Relaxed structures from a DFT study of an O vacancy near the interface of amorphous Al2O3 on amorphous InGaZnO4

They can include metastable forms and reference structures, such as a clean host or a free molecule. Learned potentials proposed many of the starting structures, and made any amorphous part.

A periodic cell (Al52Ga20In20O157Zn20, charge +2), relaxed in r2SCAN:
269
Lattice="11 0 0 0 11 0 0 0 25.6374" pbc="T T T"
O 7.553 9.458 0.241
O 0.281 9.908 0.216
Ga 8.3 3.709 0.297
In 2.57 3.95 0.484
Zn 6.959 0.238 0.725
Zn 3.564 0.551 0.704
O 5.691 7.166 0.663
In 9.403 9.095 1.039
Ga 5.697 5.285 1.059
O 8.957 5.301 1.056
In 10.929 6.135 1.142
In 3.575 7.49 1.112
O 5.849 3.233 1.166
O 1.394 7.711 1.158
O 3.844 5.361 1.357
O 9.101 2.651 1.615
Zn 0.007 2.912 1.638
O 0.411 0.975 1.729
O 3.116 2.208 1.68
O 3.304 9.885 1.699
Zn 1.434 9.649 1.819
O 0.919 4.519 2.177
O 5.803 0.311 2.407
O 8.734 10.635 2.421
O 9.62 7.533 2.523
Ga 5.747 2.15 2.571
O 6.402 5.589 2.853
Zn 8.43 5.81 2.893
Ga 10.308 0.347 3.034
O 4.297 7.734 3.113
Ga 2.849 2.078 3.465
Zn 8.841 2.937 3.493
O 0.332 9.753 3.452
In 4.228 9.93 3.557
O 7.126 2.179 3.817
O 1.06 6.759 3.778
O 4.594 2.753 3.917
Zn 4.973 4.763 3.934
Ga 1.335 4.92 3.971
Ga 10.696 7.989 3.951
In 7.333 10.965 4.11
O 9.371 4.609 4.239
O 1.578 3.058 4.28
Zn 2.887 7.161 4.318
In 6.044 7.384 4.284
O 2.913 0.502 4.438
O 10.058 1.5 4.449
O 3.205 5.222 4.59
O 5.966 9.457 4.56
O 7.926 6.98 5.015
Zn 1.462 10.16 5
O 2.93 8.925 5.113
O 8.717 10.087 5.434
Ga 5.848 2.547 5.459
O 6.213 4.373 5.519
Zn 0.155 2.939 5.587
O 10.662 8.199 5.753
In 8.316 5.084 5.94
O 6.713 1.019 5.963
O 0.875 4.928 5.959
O 5.022 6.919 6.112
In 9.694 0.577 6.425
In 2.833 4.151 6.43
Zn 2.941 0.997 6.503
O 4.282 2.478 6.592
In 8.669 8.303 6.579
Zn 0.337 6.614 6.695
O 0.706 10.807 6.653
In 3.909 8.444 6.906
O 1.633 2.454 7.017
O 9.789 2.653 7.005
Zn 5.689 5.489 7.316
O 4.171 10.59 7.276
O 9.445 6.389 7.364
O 1.779 7.81 7.554
In 6.419 10.928 7.662
O 7.484 4.499 7.793
O 7.044 8.911 7.779
Ga 0.788 9.386 7.814
O 4.059 4.607 8.09
O 8.476 0.508 8.183
In 8.139 2.645 8.528
Ga 4.481 2.773 8.523
In 0.306 2.936 8.585
O 10.099 9.178 8.579
O 6.138 1.951 8.651
Zn 8.616 5.594 8.979
O 4.205 8.516 9.017
O 5.961 6.249 9.202
O 1.975 9.905 9.241
Ga 3.902 10.447 9.158
O 3.429 1.349 9.407
Zn 2.338 7.87 9.531
O 9.612 3.909 9.581
In 6.295 8.276 9.623
O 10.924 1.234 9.703
O 1.813 3.723 9.78
O 5.734 10.494 9.803
Ga 9.981 8.017 10.036
In 9.329 0.023 10.055
Zn 1.597 0.503 10.165
Ga 4.729 5.339 10.191
O 0.538 7.102 10.16
O 8.353 7.141 10.176
O 4.648 3.493 10.386
Zn 6.162 1.375 10.57
O 8.113 1.686 10.622
O 3.196 6.449 10.626
In 1.32 5.373 10.916
Ga 3.015 2.785 10.984
O 9.831 9.41 11.31
In 9.408 3.069 11.615
O 2.094 1.382 11.769
Zn 7.496 6.362 11.836
O 3.298 9.298 11.84
O 5.398 5.973 11.925
Ga 4.217 7.536 11.929
O 5.868 8.537 11.928
O 5.186 1.21 12.209
O 0.041 4.27 12.154
O 8.073 4.569 12.251
Zn 4.942 10.324 12.334
O 2.727 4.144 12.351
O 10.067 1.3 12.737
Ga 0.876 1.085 13.107
Ga 9.814 8.773 13.063
O 8.242 7.718 13.152
Ga 2.221 8.973 13.333
Al 1.266 3.95 13.355
Zn 4.132 5.104 13.36
O 0.53 7.964 13.386
O 3.298 7.239 13.495
Ga 5.793 2.007 13.71
Al 7.285 4.154 13.735
O 5.549 3.828 13.751
Ga 6.663 8.46 13.754
O 7.67 2.401 13.945
O 1.328 10.548 13.932
O 6.216 10.218 14.043
O 1.12 2.495 14.227
O 1.33 5.271 14.413
O 9.489 9.876 14.482
In 9.121 1.001 14.685
Al 0.697 6.843 14.8
O 7.366 5.494 14.893
O 3.111 9.225 15.034
O 5.707 7.594 15.186
O 5.218 1.437 15.381
O 4.065 5.684 15.351
Al 3.66 7.519 15.371
O 10.122 7.114 15.522
Al 1.886 10.335 15.708
Al 6.104 10.916 15.672
Al 5.763 5.657 15.826
O 2.947 3.378 15.852
Al 2.334 5.073 16.025
Al 8.52 6.414 16.007
O 1.986 6.974 15.981
Al 9.78 8.895 15.957
O 10.364 1.961 16.081
Al 1.268 2.49 16.063
O 7.771 0.225 16.189
O 2.075 0.944 16.308
O 8.138 8.214 16.268
Al 4.47 2.739 16.443
O 0.38 9.566 16.404
O 0.554 4.135 16.604
O 5.716 4.037 16.702
O 5.479 9.732 16.783
Al 9.828 3.438 16.922
Al 6.47 8.203 16.916
O 8.852 4.95 16.958
O 8.039 2.657 17.269
O 6.717 6.346 17.264
O 4.061 7.642 17.31
Al 7.259 4.174 17.578
O 2.659 10.078 17.637
Al 7.885 1.011 17.791
O 2.572 5.171 17.819
O 4.213 1.864 17.934
Al 4.167 9.296 17.878
Al 0.906 9.48 18.135
Al 2.541 0.968 18.178
O 1.407 2.421 18.176
Al 2.748 6.84 18.274
Al 1.154 4.255 18.487
O 6.448 0.441 18.645
O 1.36 7.857 18.607
O 10.168 8.976 18.65
O 9.344 0.687 18.743
O 10.125 3.327 18.693
O 6.752 8.438 18.685
O 0.843 0.093 18.942
O 0.047 5.609 18.89
Al 10.867 1.711 18.964
Al 7.194 6.713 19.106
O 7.454 4.657 19.274
O 8.921 6.708 19.305
Al 10.684 7.313 19.299
Al 9.418 4.927 19.36
Al 5.073 1.427 19.478
O 4.546 9.287 19.638
Al 9.481 10.195 19.713
Al 6.374 9.889 19.813
O 3.32 0.77 19.895
O 3.463 6.698 19.912
O 1.878 4.175 20.278
O 5.943 6.313 20.301
O 5.959 2.733 20.439
O 7.978 10.13 20.536
O 0.441 1.805 20.648
Al 4.838 7.685 20.735
Al 0.984 0.074 20.831
Al 6.116 4.556 20.775
O 5.555 0.283 20.896
O 2.064 9.651 20.882
Al 2.938 5.416 20.994
O 0.072 7.369 21.031
Al 3.757 10.37 20.996
O 9.745 4.642 21.056
O 10.421 10.303 21.158
O 6.211 8.698 21.442
Al 1.356 2.992 21.487
O 4.363 4.522 21.614
Al 6.567 1.595 21.819
Al 1.652 8.078 21.784
Al 0.07 5.712 21.89
O 3.638 8.202 22.011
O 1.86 6.227 22.138
Al 7.577 9.556 22.163
O 8.228 2.282 22.254
O 7.155 4.811 22.291
Al 8.802 4.1 22.439
O 2.713 2.382 22.497
O 1.033 0.306 22.637
O 0.537 3.979 22.659
O 3.88 10.873 22.798
Al 4.137 3.337 22.919
Al 10.594 10.153 22.941
O 6.989 0.058 23.031
O 9.039 9.022 23.038
O 5.6 2.356 23.134
O 9.831 5.873 23.198
Al 2.493 0.805 23.347
O 0.738 8.732 23.294
O 5.007 6.388 23.62
Al 4.15 7.873 23.646
Al 6.566 5.726 23.703
Al 9.285 7.408 23.802
Al 5.358 10.793 23.783
Al 8.674 1.646 23.871
O 9.985 0.493 24.211
O 9.313 3.478 24.185
O 7.575 7.117 24.206
Al 0.089 3.958 24.325
O 5.377 9.081 24.25
O 4.055 3.455 24.689
O 2.852 8.052 24.803
O 2.169 0.558 25.017
Al 5.715 2.629 25.019
Al 1.057 8.359 25.031
O 6.694 4.566 25.076
O 7.502 1.927 25.199
O 1.006 5.164 25.211
Al 6.564 8.187 25.21
O 5.212 0.786 25.266
O 0.587 2.596 25.346
O 10.255 7.652 25.275
Al 0.445 0.755 25.493

A periodic cell (Al52Ga20In20O157Zn20, charge +2), relaxed in r2SCAN:
269
Lattice="11 0 0 0 11 0 0 0 25.6374" pbc="T T T"
O 0.271 9.897 0.214
Ga 8.28 3.682 0.312
O 7.559 9.451 0.257
In 2.564 3.942 0.501
O 5.689 7.151 0.643
Zn 6.91 0.218 0.698
Zn 3.553 0.546 0.696
O 8.962 5.274 1.038
Ga 5.695 5.277 1.073
In 10.936 6.116 1.131
In 3.581 7.492 1.106
O 1.396 7.7 1.136
In 9.409 9.081 1.069
O 5.871 3.218 1.178
O 3.842 5.362 1.349
O 9.079 2.625 1.633
Zn 10.989 2.885 1.648
O 0.402 0.952 1.74
O 3.112 2.195 1.67
O 3.338 9.856 1.676
Zn 1.464 9.646 1.787
O 0.925 4.484 2.17
O 5.83 0.29 2.395
O 9.66 7.486 2.514
O 8.791 10.557 2.528
Ga 5.822 2.123 2.586
O 6.432 5.57 2.857
Zn 8.462 5.754 2.887
Ga 10.362 0.312 3.097
O 4.372 7.725 3.099
O 0.395 9.71 3.432
Ga 2.906 2.054 3.463
Zn 8.891 2.868 3.538
In 4.315 9.92 3.524
O 1.141 6.729 3.728
O 7.173 2.111 3.854
O 4.648 2.727 3.912
Ga 10.768 7.94 3.918
Zn 5.043 4.732 3.984
Ga 1.39 4.887 3.955
O 9.386 4.572 4.232
In 7.43 10.944 4.215
O 1.639 3.031 4.29
Zn 2.956 7.14 4.299
In 6.112 7.365 4.294
O 2.985 0.469 4.409
O 10.106 1.451 4.52
O 3.263 5.207 4.593
O 6.041 9.437 4.564
Zn 1.555 10.116 4.936
O 7.991 6.973 5.037
O 3.029 8.894 5.103
Ga 5.857 2.493 5.489
O 6.262 4.307 5.545
Zn 0.177 2.894 5.582
O 8.78 10.129 5.623
O 10.75 8.179 5.707
O 0.904 4.904 5.91
In 8.343 5.058 5.941
O 6.726 0.987 6.026
O 5.133 6.871 6.147
In 2.853 4.132 6.421
Zn 2.909 0.952 6.536
O 4.26 2.44 6.581
Zn 0.416 6.597 6.649
In 8.771 8.277 6.625
O 0.906 10.808 6.62
In 9.828 0.532 6.673
In 4.04 8.435 6.88
O 1.621 2.481 7.048
O 9.764 2.656 7.022
O 9.542 6.329 7.326
O 4.236 10.565 7.294
Zn 5.735 5.473 7.411
O 1.907 7.736 7.513
Ga 0.956 9.338 7.728
In 6.517 10.896 7.737
O 7.508 4.548 7.827
O 7.09 8.861 7.828
O 4.08 4.578 8.104
O 10.229 9.105 8.337
O 8.504 0.511 8.388
Ga 4.465 2.747 8.504
In 8.121 2.674 8.57
In 0.268 2.988 8.592
O 6.123 1.953 8.663
Zn 8.754 5.578 8.961
O 4.279 8.456 9.005
O 2.054 9.836 9.235
Ga 3.949 10.394 9.161
O 10.986 1.08 9.356
O 3.438 1.337 9.379
O 6.007 6.19 9.396
Zn 2.442 7.789 9.492
O 9.617 3.904 9.652
In 6.328 8.239 9.668
O 1.764 3.755 9.81
Ga 10.129 8.178 9.901
O 5.733 10.466 9.883
Zn 1.635 0.512 10.026
O 8.54 7.235 10.045
O 0.611 7.156 10.173
Ga 4.735 5.297 10.313
In 9.397 0.333 10.4
O 4.61 3.465 10.452
Zn 6.074 1.411 10.577
O 7.998 1.867 10.677
O 3.232 6.421 10.707
In 1.235 5.385 10.942
Ga 2.957 2.792 10.978
O 9.924 9.484 11.254
O 2.086 1.339 11.69
Zn 8.249 6.565 11.785
In 9.115 3.153 11.904
O 3.368 9.291 11.877
O 7.811 4.777 12.05
Ga 4.2 7.497 12.028
O 5.894 8.391 11.974
O 10.793 4.418 12.228
O 5.238 5.814 12.222
O 5.232 1.2 12.263
Zn 5.016 10.311 12.33
O 10.105 1.205 12.445
O 2.51 4.117 12.352
Ga 0.875 1.077 13.017
Ga 9.927 8.929 13.032
Al 6.516 4.948 13.18
O 8.366 7.855 13.168
Ga 2.238 9.008 13.328
Al 1.041 3.985 13.364
O 0.538 8.006 13.375
Zn 3.776 4.996 13.533
O 3.195 7.252 13.544
Ga 5.995 2.062 13.681
O 7.846 2.307 13.653
O 5.385 3.776 13.767
Ga 6.674 8.416 13.787
O 1.293 10.566 13.9
O 6.252 10.182 14.038
O 0.94 2.49 14.176
O 1.285 5.306 14.402
O 9.52 9.96 14.471
In 9.088 1.013 14.689
O 7.123 5.725 14.678
Al 0.657 6.89 14.795
O 3.062 9.258 15.052
O 5.58 7.665 15.208
O 5.307 1.48 15.342
O 3.971 5.709 15.395
Al 3.589 7.554 15.399
O 10.058 7.152 15.474
Al 6.094 10.92 15.647
Al 1.829 10.358 15.694
O 2.894 3.391 15.786
Al 5.67 5.715 15.847
Al 8.414 6.446 15.83
Al 9.721 8.927 15.936
Al 1.214 2.497 16.031
O 1.909 6.993 16.011
O 10.328 1.96 16.085
Al 2.237 5.08 16.053
O 8.045 8.258 16.135
O 7.763 0.204 16.197
O 2.042 0.969 16.268
Al 4.453 2.75 16.362
O 0.332 9.581 16.391
O 0.514 4.153 16.561
O 5.67 4.078 16.662
O 8.739 4.932 16.694
O 5.426 9.777 16.783
Al 9.769 3.467 16.861
Al 6.414 8.244 16.891
O 8 2.658 17.24
O 6.691 6.384 17.215
O 4 7.666 17.32
Al 7.229 4.184 17.498
O 2.608 10.11 17.624
Al 7.851 1.022 17.782
O 2.513 5.178 17.829
O 4.186 1.892 17.876
Al 4.115 9.328 17.871
Al 2.515 0.999 18.146
O 1.364 2.441 18.147
Al 0.86 9.501 18.122
Al 2.692 6.853 18.279
Al 1.092 4.265 18.491
O 6.415 0.457 18.631
O 10.083 3.368 18.639
O 1.316 7.884 18.612
O 10.116 8.993 18.625
O 9.303 0.714 18.744
O 6.73 8.457 18.653
O 0.795 0.113 18.927
Al 10.822 1.734 18.938
O 10.988 5.63 18.851
Al 7.165 6.721 19.065
O 7.453 4.682 19.192
O 8.885 6.726 19.31
Al 10.641 7.332 19.291
Al 5.049 1.455 19.439
Al 9.377 4.943 19.38
O 4.515 9.302 19.623
Al 9.447 10.215 19.703
Al 6.341 9.903 19.796
O 3.3 0.8 19.851
O 3.42 6.705 19.909
O 1.819 4.195 20.277
O 5.908 6.312 20.258
O 5.944 2.754 20.411
O 7.943 10.143 20.522
O 0.401 1.827 20.623
Al 4.805 7.691 20.721
Al 0.944 0.091 20.815
Al 6.075 4.568 20.768
O 5.519 0.306 20.873
O 2.044 9.678 20.87
Al 2.901 5.422 20.993
O 0.055 7.369 21.018
Al 3.733 10.407 20.97
O 9.731 4.632 21.053
O 10.391 10.306 21.146
O 6.183 8.701 21.415
Al 1.319 2.997 21.486
O 4.327 4.522 21.6
Al 6.543 1.607 21.804
Al 1.636 8.092 21.775
Al 0.05 5.717 21.895
O 3.61 8.203 22.001
O 1.833 6.235 22.144
Al 7.549 9.555 22.147
O 8.206 2.289 22.248
O 7.131 4.823 22.271
Al 8.782 4.114 22.446
O 2.686 2.388 22.488
O 0.999 0.33 22.618
O 0.51 3.981 22.664
O 3.853 10.881 22.779
Al 4.11 3.343 22.919
Al 10.568 10.159 22.933
O 6.956 0.058 23.006
O 9.012 9.021 23.023
O 5.58 2.37 23.118
O 9.789 5.878 23.178
Al 2.464 0.807 23.338
O 0.721 8.745 23.281
O 4.988 6.384 23.584
Al 4.137 7.871 23.633
Al 6.545 5.724 23.701
Al 9.262 7.412 23.8
Al 5.332 10.792 23.763
Al 8.663 1.651 23.862
O 9.963 0.484 24.204
O 9.296 3.473 24.182
O 7.555 7.116 24.201
O 5.372 9.079 24.239
Al 0.076 3.931 24.334
O 4.037 3.449 24.69
O 2.843 8.054 24.789
O 2.149 0.543 25.008
Al 5.705 2.636 25.014
Al 1.045 8.354 25.018
O 6.672 4.552 25.066
O 5.193 0.786 25.244
O 7.487 1.917 25.189
O 0.999 5.142 25.203
Al 6.56 8.192 25.21
O 10.244 7.647 25.265
O 0.559 2.571 25.351
Al 0.426 0.738 25.502

A periodic cell (Al52Ga20In20O157Zn20, charge +1, net moment 1 μB), relaxed in r2SCAN:
269
Lattice="11 0 0 0 11 0 0 0 25.6374" pbc="T T T"
O 7.612 9.5 0.23
O 0.313 9.936 0.233
Ga 8.31 3.766 0.354
In 2.595 3.974 0.531
O 5.713 7.183 0.629
Zn 3.609 0.563 0.747
Zn 7.046 0.275 0.794
Ga 5.717 5.311 1.098
O 8.985 5.353 1.093
In 3.602 7.538 1.105
O 1.424 7.743 1.148
In 9.446 9.119 1.078
O 5.913 3.257 1.196
In 10.972 6.171 1.216
O 3.865 5.405 1.342
O 9.117 2.683 1.632
O 3.359 9.832 1.63
O 3.132 2.237 1.675
Zn 0.019 2.915 1.687
O 0.423 0.985 1.762
Zn 1.48 9.672 1.859
O 0.961 4.502 2.192
O 5.82 0.332 2.386
O 8.76 10.671 2.427
O 9.65 7.573 2.549
Ga 5.789 2.165 2.609
O 6.413 5.589 2.872
Zn 8.453 5.853 2.957
Ga 10.339 0.346 3.093
O 4.319 7.721 3.107
Ga 2.853 2.077 3.471
Zn 8.858 2.927 3.531
O 0.37 9.765 3.482
In 4.269 9.914 3.531
O 1.042 6.749 3.712
O 7.161 2.151 3.844
O 4.597 2.754 3.919
Zn 4.979 4.767 3.986
Ga 1.333 4.909 3.997
Ga 10.729 8.017 3.997
O 2.928 0.425 4.218
In 7.357 10.983 4.16
O 1.603 3.043 4.346
O 9.383 4.606 4.254
Zn 2.869 7.159 4.274
In 6.055 7.37 4.309
O 10.086 1.511 4.49
O 6.023 9.435 4.503
O 3.196 5.233 4.603
O 7.955 6.954 5.002
Zn 1.574 10.247 5.009
O 2.937 8.889 5.105
Ga 5.72 2.509 5.527
O 6.173 4.316 5.545
O 8.764 10.12 5.469
Zn 0.119 2.982 5.644
O 10.674 8.2 5.797
O 0.843 4.948 5.923
O 6.579 0.975 5.967
In 8.298 5.045 5.958
O 5.051 6.868 6.127
In 2.788 4.147 6.447
In 9.742 0.599 6.503
O 4.143 2.444 6.621
In 8.658 8.31 6.596
Zn 0.281 6.577 6.745
O 0.815 10.83 6.701
In 3.874 8.349 6.91
Zn 2.746 0.982 7.006
O 9.71 2.694 7.03
O 1.502 2.572 7.15
Zn 5.664 5.437 7.349
O 4.15 10.452 7.291
O 9.4 6.37 7.385
O 1.76 7.723 7.558
In 6.321 10.9 7.685
O 7.428 4.487 7.795
O 6.999 8.896 7.778
Ga 0.775 9.314 7.784
O 8.388 0.503 8.172
O 4.009 4.579 8.153
In 8.056 2.63 8.526
O 10.058 9.143 8.51
Ga 4.343 2.731 8.6
O 6.028 1.949 8.688
In 0.213 3.095 8.719
Zn 8.539 5.579 8.997
O 4.159 8.376 9.045
O 3.257 1.201 9.068
Ga 3.821 10.281 9.184
O 5.899 6.157 9.253
O 1.901 9.803 9.273
Zn 2.239 7.716 9.535
O 10.85 1.244 9.626
O 9.466 3.915 9.641
In 6.27 8.194 9.601
O 1.706 3.936 9.92
O 5.605 10.453 9.894
In 9.269 0.015 10.036
Zn 1.562 0.559 9.994
Ga 9.912 8.003 9.993
Ga 4.56 5.283 10.149
O 0.415 7.02 10.162
O 8.269 7.142 10.167
O 4.412 3.417 10.475
Zn 6.07 1.388 10.579
O 8.022 1.649 10.626
O 3.092 6.398 10.722
Ga 2.731 3.006 11.217
In 1.07 5.433 11.302
O 9.75 9.393 11.258
O 2.152 1.324 11.642
In 9.303 2.948 11.646
Zn 7.448 6.338 11.823
O 3.345 9.306 11.785
O 5.348 5.901 11.923
Ga 4.194 7.496 11.898
O 5.887 8.452 11.956
O 0.154 3.564 12.116
Zn 5.028 10.282 12.157
O 5.261 1.158 12.281
O 8.113 4.581 12.293
O 10.027 1.069 12.712
O 2.6 4.178 12.688
Ga 0.873 1.105 12.941
Ga 9.796 8.84 13.017
O 8.281 7.688 13.183
Zn 4.213 4.997 13.311
O 0.52 5.672 13.323
Ga 2.289 9.078 13.305
O 0.548 8.244 13.396
O 3.312 7.333 13.489
Al 0.986 3.989 13.668
Ga 6.687 8.43 13.738
Ga 5.88 1.951 13.754
O 5.625 3.77 13.816
Al 7.343 4.138 13.764
O 1.455 10.658 13.907
O 7.766 2.395 13.994
O 6.322 10.186 14.065
O 1.205 2.331 14.196
Al 0.662 6.861 14.54
O 9.478 9.853 14.516
In 9.207 0.951 14.671
O 7.416 5.482 14.92
O 3.106 9.236 15.112
O 5.775 7.567 15.234
O 4.131 5.677 15.301
Al 3.638 7.512 15.304
O 5.331 1.39 15.45
O 10.21 7.117 15.501
O 0.92 4.338 15.55
O 1.989 6.764 15.668
Al 1.875 10.397 15.652
Al 6.197 10.853 15.678
Al 5.808 5.686 15.811
O 3.105 3.323 15.91
Al 8.647 6.385 15.925
Al 9.851 8.863 15.936
Al 1.368 2.539 15.952
Al 2.537 5.033 16.03
O 10.367 2.103 16.082
O 7.844 0.22 16.239
O 8.233 8.135 16.339
O 2.044 0.961 16.391
O 0.41 9.606 16.424
Al 4.596 2.683 16.487
O 5.706 4.074 16.729
O 5.553 9.684 16.804
O 8.866 4.928 16.947
Al 6.559 8.167 16.934
Al 9.495 3.281 16.983
O 6.697 6.296 17.349
O 3.988 7.63 17.287
O 7.849 2.668 17.353
Al 7.192 4.302 17.635
O 2.71 10.115 17.73
Al 7.845 0.988 17.834
O 2.578 5.197 17.821
Al 4.197 9.285 17.852
O 4.226 1.871 18.001
O 1.365 2.625 18.076
Al 0.966 9.521 18.145
Al 2.553 0.993 18.185
Al 2.802 6.85 18.353
O 1.38 7.836 18.529
O 6.425 0.418 18.675
O 9.352 0.722 18.736
O 10.023 3.318 18.658
Al 1.36 4.303 18.741
O 6.815 8.433 18.712
O 10.255 9.013 18.726
O 0.876 0.204 18.898
Al 10.873 1.774 18.93
O 0.121 5.548 18.886
Al 7.252 6.725 19.15
O 7.501 4.684 19.337
O 9 6.696 19.281
Al 10.745 7.311 19.28
Al 9.464 4.915 19.379
Al 5.072 1.427 19.542
O 4.581 9.275 19.632
Al 9.515 10.241 19.731
Al 6.395 9.89 19.83
O 3.283 0.802 19.968
O 3.493 6.698 19.979
O 5.978 6.327 20.329
O 2.002 4.208 20.413
O 5.991 2.74 20.471
O 8.006 10.167 20.542
O 0.508 1.911 20.594
Al 1.054 0.159 20.799
Al 6.166 4.568 20.824
Al 4.898 7.713 20.765
O 2.049 9.662 20.836
O 5.558 0.283 20.922
O 0.151 7.355 21.008
Al 3.765 10.344 21.027
O 9.821 4.645 21.071
Al 3.026 5.475 21.153
O 10.465 10.422 21.154
O 6.268 8.714 21.444
Al 1.396 2.998 21.586
O 4.434 4.534 21.679
Al 1.668 8.134 21.806
Al 6.613 1.604 21.855
Al 0.113 5.746 21.94
O 3.678 8.309 21.999
O 1.905 6.293 22.229
Al 7.615 9.591 22.177
O 8.272 2.32 22.281
O 7.203 4.849 22.318
Al 8.852 4.157 22.473
O 1.095 0.399 22.598
O 2.766 2.421 22.563
O 0.58 4.026 22.715
O 3.905 10.891 22.823
Al 10.639 10.237 22.935
O 7.01 0.079 23.028
Al 4.2 3.35 22.98
O 9.092 9.067 23.018
O 5.648 2.364 23.165
O 9.826 5.934 23.172
O 0.772 8.812 23.288
Al 2.539 0.83 23.386
O 5.04 6.455 23.515
Al 4.183 7.936 23.646
Al 6.587 5.775 23.723
Al 9.306 7.463 23.82
Al 5.391 10.836 23.812
Al 8.739 1.718 23.908
O 10.043 0.544 24.203
O 9.354 3.532 24.208
O 7.596 7.174 24.201
O 5.412 9.12 24.261
Al 0.127 3.972 24.39
O 4.11 3.492 24.731
O 2.865 8.07 24.772
O 2.198 0.566 25.041
Al 1.077 8.396 25.042
Al 5.759 2.643 25.067
O 6.719 4.614 25.09
O 7.547 1.958 25.214
Al 6.602 8.239 25.232
O 5.242 0.821 25.283
O 1.023 5.195 25.251
O 10.291 7.684 25.273
O 0.617 2.604 25.376
Al 0.485 0.772 25.545
